Relaxed point defects in MoW3Se2S6 (P63/mmc)

Each is one defect in a periodic cell, named by the atoms that it adds and removes. Nearby atoms may have rearranged, and its site needn't be the most stable one. Unless it was free, the lattice is the bulk crystal's, which may come from another functional.

One interstitial H atom (HMo6S36Se12W18, charge -1), loosely relaxed in r2SCAN+rVV10:
73
Lattice="9.6104 5.5486 0 0 11.0972 0 0 0 12.6784" pbc="T T T"
Se 0.029 7.405 1.503
Se 6.435 7.407 1.503
Se 3.235 12.957 1.506
S 0.027 1.857 1.637
S 1.634 4.634 1.637
S 4.832 4.633 1.634
S 3.232 7.403 1.635
S 1.629 10.182 1.636
S 4.836 10.184 1.635
S 8.036 10.183 1.637
S 6.435 12.952 1.635
S 8.047 15.737 1.627
Mo 0.031 3.708 3.194
W 3.232 3.742 3.191
W 1.663 6.465 3.19
W 4.805 6.464 3.189
W 8.07 6.464 3.188
W 0.03 9.293 3.187
Mo 3.235 9.255 3.193
W 6.436 9.292 3.19
W 1.6 12.012 3.189
W 4.865 12.013 3.191
W 8.007 12.015 3.19
Mo 6.442 14.806 3.188
S 0.029 1.853 4.744
S 1.634 4.636 4.745
S 4.835 4.633 4.742
S 3.234 7.402 4.744
S 1.629 10.182 4.744
S 4.838 10.183 4.745
S 8.036 10.183 4.745
S 6.436 12.954 4.743
S 8.043 15.732 4.742
Se 0.028 7.408 4.875
Se 6.437 7.406 4.874
Se 3.231 12.955 4.878
Se 0.013 3.697 7.846
Se 6.427 3.715 7.825
Se 3.205 9.265 7.847
S 3.222 3.738 7.924
S 4.839 12.026 7.929
S 1.597 0.927 7.977
S 1.611 6.483 7.963
S 4.81 6.493 7.954
S 8.036 6.488 7.976
S 0.021 9.271 7.971
S 6.418 9.261 7.961
S 8.026 12.023 7.955
Mo 3.23 1.878 9.427
W 1.655 4.642 9.508
W 4.783 4.659 9.499
W 8.049 4.651 9.522
Mo 0.003 7.408 9.512
W 3.212 7.372 9.517
Mo 6.407 7.409 9.511
W 4.846 10.211 9.511
W 7.985 10.197 9.516
W 6.422 12.92 9.499
W 0.02 1.804 9.558
W 1.567 10.215 9.554
S 3.217 3.684 11.048
S 4.791 12.049 11.043
S 1.613 6.473 11.064
S 4.807 6.473 11.071
S 8.004 6.476 11.082
S 6.412 9.264 11.066
S 8.007 12.027 11.068
S 9.608 14.806 11.087
Se 0.014 3.723 11.203
Se 6.407 3.703 11.186
Se 3.228 9.252 11.203
S 1.471 11.943 11.25
H 0.499 11.35 12.168

One interstitial H atom (HMo6S36Se12W18, atomic moments summing to 0.9 μB), loosely relaxed in r2SCAN+rVV10:
73
Lattice="9.6104 5.5486 0 0 11.0972 0 0 0 12.6784" pbc="T T T"
Se 3.267 12.911 1.44
Se 0.009 7.399 1.478
Se 6.412 7.392 1.477
S 0.004 1.849 1.604
S 1.606 4.623 1.604
S 4.811 4.624 1.601
S 3.206 7.389 1.607
S 1.606 10.17 1.6
S 4.813 10.161 1.606
S 7.956 10.204 1.558
S 6.422 12.949 1.606
S 8.02 15.725 1.607
H 1.705 2.714 3.16
W 3.247 3.694 3.16
Mo 6.412 3.704 3.16
W 4.779 6.449 3.16
W 1.635 6.454 3.16
W 8.043 6.456 3.16
Mo 3.204 9.243 3.16
W 0.01 9.286 3.16
W 6.412 9.287 3.16
Mo 9.48 9.325 3.158
W 1.629 11.987 3.16
W 4.861 11.991 3.161
W 7.979 12 3.16
S 0.003 1.85 4.715
S 1.605 4.623 4.715
S 4.811 4.624 4.719
S 3.206 7.388 4.713
S 1.607 10.169 4.72
S 4.813 10.161 4.714
S 6.422 12.948 4.715
S 8.02 15.725 4.713
Se 0.008 7.399 4.842
Se 6.412 7.392 4.842
S 7.958 10.203 4.761
Se 3.266 12.912 4.881
Se 6.405 3.7 7.818
Se 3.201 9.248 7.818
Se 9.608 9.249 7.816
S 1.596 0.924 7.949
S 3.2 3.703 7.949
S 1.6 6.473 7.948
S 4.799 6.471 7.949
S 8.007 6.474 7.947
S 6.404 9.251 7.948
S 4.806 12.02 7.949
S 8.003 12.021 7.949
S 9.608 14.801 7.949
Mo 3.201 1.85 9.502
W 1.627 4.642 9.502
W 4.771 4.642 9.502
W 8.035 4.643 9.501
W 3.199 7.364 9.502
Mo 6.403 7.399 9.501
W 9.606 7.366 9.501
W 1.568 10.191 9.502
W 4.832 10.19 9.502
W 7.975 10.191 9.501
W 6.405 12.913 9.502
Mo 9.607 12.948 9.501
S 1.595 0.924 11.054
S 3.2 3.703 11.054
S 1.601 6.473 11.056
S 4.799 6.472 11.054
S 8.008 6.473 11.056
S 6.405 9.251 11.054
S 4.806 12.02 11.054
S 8.004 12.021 11.054
S 9.608 14.801 11.054
Se 6.405 3.7 11.186
Se 3.2 9.248 11.186
Se 9.607 9.249 11.187

One interstitial H atom (HMo14S84Se28W42, charge +1), relaxed in r2SCAN+rVV10:
169
Lattice="-6.407 0 12.6784 -9.6104 -5.5486 -12.6784 -3.2035 -16.6458 0" pbc="T T T"
Se -9.601 -9.249 -11.2
S -12.836 -20.372 -11.085
S -11.198 -17.535 -11.085
S -11.204 -12.018 -11.068
H -11.181 -19.439 -9.519
Mo -12.816 -18.493 -9.517
W -11.168 -15.72 -9.516
Mo -9.599 -12.943 -9.515
W -11.234 -10.19 -9.515
W -9.604 -7.363 -9.515
W -8.029 -4.666 -9.516
S -9.597 -14.79 -7.96
S -11.205 -12.018 -7.961
S -7.995 -12.016 -7.961
S -11.208 -6.484 -7.96
S -8.002 -6.479 -7.957
S -12.835 -20.371 -7.947
S -11.199 -17.537 -7.947
Se -12.806 -14.791 -7.83
Se -9.601 -9.248 -7.83
Se -6.37 -3.718 -7.813
Se -12.813 -18.496 -4.852
Se -9.61 -12.947 -4.854
Se -12.813 -7.399 -4.854
Se -6.406 -7.399 -4.853
S -14.412 -21.272 -4.723
S -16.017 -18.492 -4.723
S -9.609 -18.492 -4.723
S -14.418 -15.723 -4.723
S -11.209 -15.722 -4.723
S -8.01 -15.723 -4.723
S -12.813 -12.944 -4.723
S -6.407 -12.944 -4.724
S -14.412 -10.175 -4.723
S -11.214 -10.175 -4.723
S -8.006 -10.175 -4.723
S -9.61 -7.396 -4.723
S -8.01 -4.626 -4.723
S -4.801 -4.626 -4.723
W -12.813 -20.38 -3.171
Mo -16.017 -20.344 -3.171
W -14.445 -17.553 -3.171
W -11.181 -17.553 -3.171
W -8.037 -17.553 -3.171
W -16.017 -14.83 -3.171
Mo -12.813 -14.795 -3.171
W -9.609 -14.83 -3.17
Mo -6.406 -14.795 -3.171
W -14.385 -12.005 -3.171
W -11.241 -12.005 -3.171
W -7.978 -12.005 -3.171
W -4.835 -12.005 -3.171
W -12.813 -9.283 -3.171
W -6.407 -9.283 -3.171
Mo -9.61 -9.247 -3.171
W -14.445 -6.457 -3.171
W -11.181 -6.457 -3.171
W -8.038 -6.457 -3.171
W -4.774 -6.457 -3.171
Mo -6.406 -3.698 -3.171
W -3.202 -3.734 -3.171
S -17.621 -21.272 -1.619
S -16.017 -18.492 -1.619
S -9.609 -18.492 -1.619
S -14.418 -15.722 -1.619
S -11.209 -15.722 -1.618
S -8.011 -15.723 -1.619
S -4.802 -15.723 -1.619
S -12.814 -12.943 -1.618
S -6.407 -12.943 -1.619
S -14.413 -10.174 -1.618
S -11.214 -10.175 -1.618
S -8.005 -10.174 -1.618
S -4.808 -10.174 -1.619
S -9.61 -7.395 -1.618
S -3.203 -7.395 -1.618
S -11.208 -4.626 -1.619
S -8.01 -4.626 -1.619
S -4.802 -4.626 -1.619
Se -12.813 -18.495 -1.489
Se -16.017 -12.947 -1.488
Se -9.61 -12.947 -1.487
Se -12.813 -7.399 -1.489
Se -6.406 -7.399 -1.488
Se -3.203 -1.85 -1.489
Se -15.979 -20.365 1.459
Se -12.807 -14.797 1.479
Se -6.408 -14.804 1.478
Se -9.596 -9.255 1.477
Se -3.195 -9.242 1.477
Se -6.396 -3.704 1.478
S -14.405 -17.569 1.604
S -11.204 -17.575 1.612
S -8.008 -17.576 1.611
S -16.003 -14.79 1.608
S -9.607 -14.806 1.61
S -14.401 -12.017 1.61
S -11.205 -12.024 1.611
S -7.996 -12.027 1.611
S -4.8 -12.025 1.607
S -12.801 -9.251 1.612
S -6.394 -9.257 1.61
S -14.409 -6.48 1.604
S -11.191 -6.482 1.609
S -7.996 -6.479 1.61
S -4.792 -6.474 1.61
S -9.592 -3.71 1.609
S -3.196 -3.707 1.609
S -1.598 -0.936 1.608
W -15.991 -18.454 3.162
Mo -12.81 -18.504 3.164
W -4.783 -15.757 3.163
W -14.441 -15.74 3.163
W -11.178 -15.744 3.164
W -8.036 -15.745 3.164
Mo -9.602 -12.955 3.164
W -12.806 -12.913 3.164
W -6.397 -12.92 3.163
W -14.374 -10.187 3.164
W -11.229 -10.193 3.164
W -7.966 -10.197 3.164
W -4.823 -10.195 3.163
Mo -12.802 -7.397 3.163
W -9.594 -7.373 3.164
Mo -6.392 -7.405 3.164
W -3.194 -7.363 3.164
W -11.161 -4.652 3.163
W -8.024 -4.649 3.164
W -4.766 -4.645 3.164
Mo -3.199 -1.858 3.164
W -6.401 -1.822 3.164
S -14.407 -17.569 4.721
S -11.204 -17.575 4.716
S -9.607 -14.806 4.718
S -11.205 -12.023 4.716
S -7.996 -12.027 4.716
S -4.799 -12.025 4.718
S -12.801 -9.251 4.715
S -6.394 -9.257 4.716
S -11.191 -6.482 4.718
S -7.996 -6.479 4.717
S -4.792 -6.474 4.718
S -9.593 -3.71 4.718
S -3.196 -3.707 4.718
S -4.804 -0.93 4.717
Se -12.807 -14.797 4.848
Se -6.407 -14.804 4.849
Se -9.596 -9.255 4.85
Se -6.397 -3.704 4.851
Se -12.812 -18.496 7.825
Se -9.61 -12.947 7.825
Se -6.406 -7.398 7.824
S -11.209 -15.723 7.955
S -8.011 -15.723 7.955
S -11.215 -10.175 7.955
S -8.005 -10.174 7.955
S -9.61 -7.395 7.955
S -8.011 -4.626 7.955
S -6.406 -1.847 7.955
W -11.181 -17.553 9.507
W -9.61 -14.831 9.507
W -7.978 -12.004 9.507
Mo -9.61 -9.247 9.507
W -8.038 -6.457 9.507
Mo -6.406 -3.699 9.507
S -8.005 -10.174 11.059
S -8.011 -4.626 11.06
S -6.406 -1.847 11.06
Se -9.61 -12.947 11.189
